Relaxed structures: P63/mmc BN(0001) on P-3m1 MgBe2N2(0001)

4 cells of BN(0001) on 3 of MgBe2N2(0001), with [2-1-10] along [1-100]; the film is strained by +1.7% and +1.7% in the plane and +0.5% along its normal. The learned potential PET-MAD placed the film on the substrate, for up to three pairs of terminations. DFT then relaxed up to 6 Å on each side of the interface, with the rest of the substrate held and the rest of the film rigid, and the same atoms of each slab alone.

The interface (24 B, 24 Be, 12 Mg and 48 N atoms), relaxed in r2SCAN+rVV10:
108
Lattice="0 5.0874 0 -4.4058 -2.5437 0 0 0 51.84" pbc="T T F"
Be -4.403 0.849 6.593
Be -1.466 0.849 6.593
Be -2.935 3.392 6.593
N -4.404 -0.847 6.94
N -1.466 -0.847 6.94
N -2.935 1.696 6.94
Mg -2.932 0.002 8.387
Mg -4.4 2.545 8.387
Mg -1.463 2.545 8.387
N -4.402 0.849 9.789
N -1.465 0.849 9.789
N -2.933 3.393 9.789
Be -4.403 -0.846 10.261
Be -1.466 -0.846 10.261
Be -2.934 1.697 10.261
Be -2.937 -1.696 11.552
Be -1.469 0.848 11.552
Be 0 3.392 11.552
N -1.469 -0.848 12.032
N -2.937 1.696 12.032
N 0 1.696 12.032
Mg -2.937 0 13.428
Mg 0 0 13.428
Mg -1.469 2.544 13.428
N -2.937 -1.696 14.825
N -1.469 0.848 14.825
N 0 3.392 14.825
Be -1.469 -0.848 15.304
Be -2.937 1.696 15.304
Be 0 1.696 15.304
Be -2.937 -1.696 16.606
Be -1.469 0.848 16.606
Be 0 3.392 16.606
N -1.469 -0.848 17.085
N -2.937 1.696 17.085
N 0 1.696 17.085
Mg -2.937 0 18.482
Mg 0 0 18.482
Mg -1.469 2.544 18.482
N -2.937 -1.696 19.878
N -1.469 0.848 19.878
N 0 3.392 19.878
Be -1.469 -0.848 20.358
Be -2.937 1.696 20.358
Be 0 1.696 20.358
Be -2.937 -1.696 21.655
Be -1.469 0.848 21.655
Be 0 3.392 21.655
N -1.468 -0.848 22.132
N -2.937 1.696 22.132
N 0 1.696 22.132
Mg -2.938 0 23.538
Mg 0 0 23.538
Mg -1.468 2.544 23.538
N -2.937 -1.696 24.988
N -1.468 0.848 24.99
N 0 3.391 24.991
Be -4.405 -0.85 25.337
Be -1.47 -0.846 25.336
Be -2.935 1.697 25.335
N -4.332 -1.593 28.505
B -3.596 -0.322 28.513
N -2.127 -0.324 28.507
N -4.331 0.95 28.529
B -1.395 0.949 28.503
B -3.598 2.221 28.514
N -2.129 2.221 28.509
B -1.393 3.492 28.515
B -4.318 -1.579 31.814
N -3.583 -0.307 31.814
B -2.115 -0.307 31.814
B -4.318 0.965 31.813
N -1.381 0.965 31.814
N -3.583 2.237 31.814
B -2.115 2.237 31.814
N -1.381 3.509 31.814
N -4.316 -1.569 35.084
B -3.581 -0.297 35.084
N -2.113 -0.297 35.084
N -4.316 0.975 35.084
B -1.378 0.975 35.084
B -3.581 2.247 35.084
N -2.113 2.247 35.084
B -1.378 3.519 35.084
B -4.316 -1.569 38.337
N -3.581 -0.297 38.337
B -2.113 -0.297 38.337
B -4.316 0.975 38.337
N -1.378 0.975 38.337
N -3.581 2.247 38.337
B -2.113 2.247 38.337
N -1.378 3.519 38.337
N -4.313 -1.571 41.728
B -3.579 -0.3 41.728
N -2.11 -0.299 41.728
N -4.313 0.973 41.728
B -1.376 0.972 41.728
B -3.579 2.244 41.728
N -2.11 2.244 41.728
B -1.376 3.516 41.728
B -4.303 -1.578 45.087
N -3.569 -0.306 45.087
B -2.1 -0.306 45.087
B -4.303 0.966 45.087
N -1.366 0.966 45.087
N -3.569 2.238 45.087
B -2.1 2.238 45.087
N -1.366 3.51 45.087

The strained slab of P63/mmc BN(0001) alone (24 B and 24 N atoms), relaxed in r2SCAN+rVV10:
48
Lattice="0 5.0874 0 -4.4058 -2.5437 0 0 0 30.24" pbc="T T F"
N -4.298 -1.555 6.741
B -3.564 -0.284 6.742
N -2.095 -0.284 6.741
N -4.298 0.988 6.741
B -1.361 0.988 6.742
B -3.564 2.26 6.742
N -2.095 2.26 6.741
B -1.361 3.532 6.743
B -4.306 -1.562 10.104
N -3.572 -0.29 10.105
B -2.103 -0.29 10.104
B -4.306 0.982 10.104
N -1.369 0.982 10.105
N -3.572 2.254 10.104
B -2.103 2.254 10.104
N -1.37 3.526 10.104
N -4.31 -1.55 13.496
B -3.576 -0.278 13.496
N -2.107 -0.278 13.496
N -4.31 0.993 13.496
B -1.373 0.993 13.496
B -3.576 2.265 13.496
N -2.107 2.265 13.496
B -1.373 3.537 13.496
B -4.31 -1.55 16.749
N -3.576 -0.278 16.749
B -2.107 -0.278 16.749
B -4.31 0.993 16.749
N -1.373 0.993 16.749
N -3.576 2.265 16.749
B -2.107 2.265 16.749
N -1.373 3.537 16.749
N -4.308 -1.553 20.14
B -3.573 -0.281 20.14
N -2.105 -0.281 20.14
N -4.308 0.991 20.14
B -1.37 0.991 20.14
B -3.573 2.262 20.14
N -2.105 2.263 20.14
B -1.37 3.534 20.14
B -4.298 -1.559 23.499
N -3.564 -0.288 23.499
B -2.095 -0.287 23.499
B -4.298 0.984 23.499
N -1.361 0.984 23.499
N -3.564 2.256 23.499
B -2.095 2.256 23.499
N -1.361 3.528 23.499
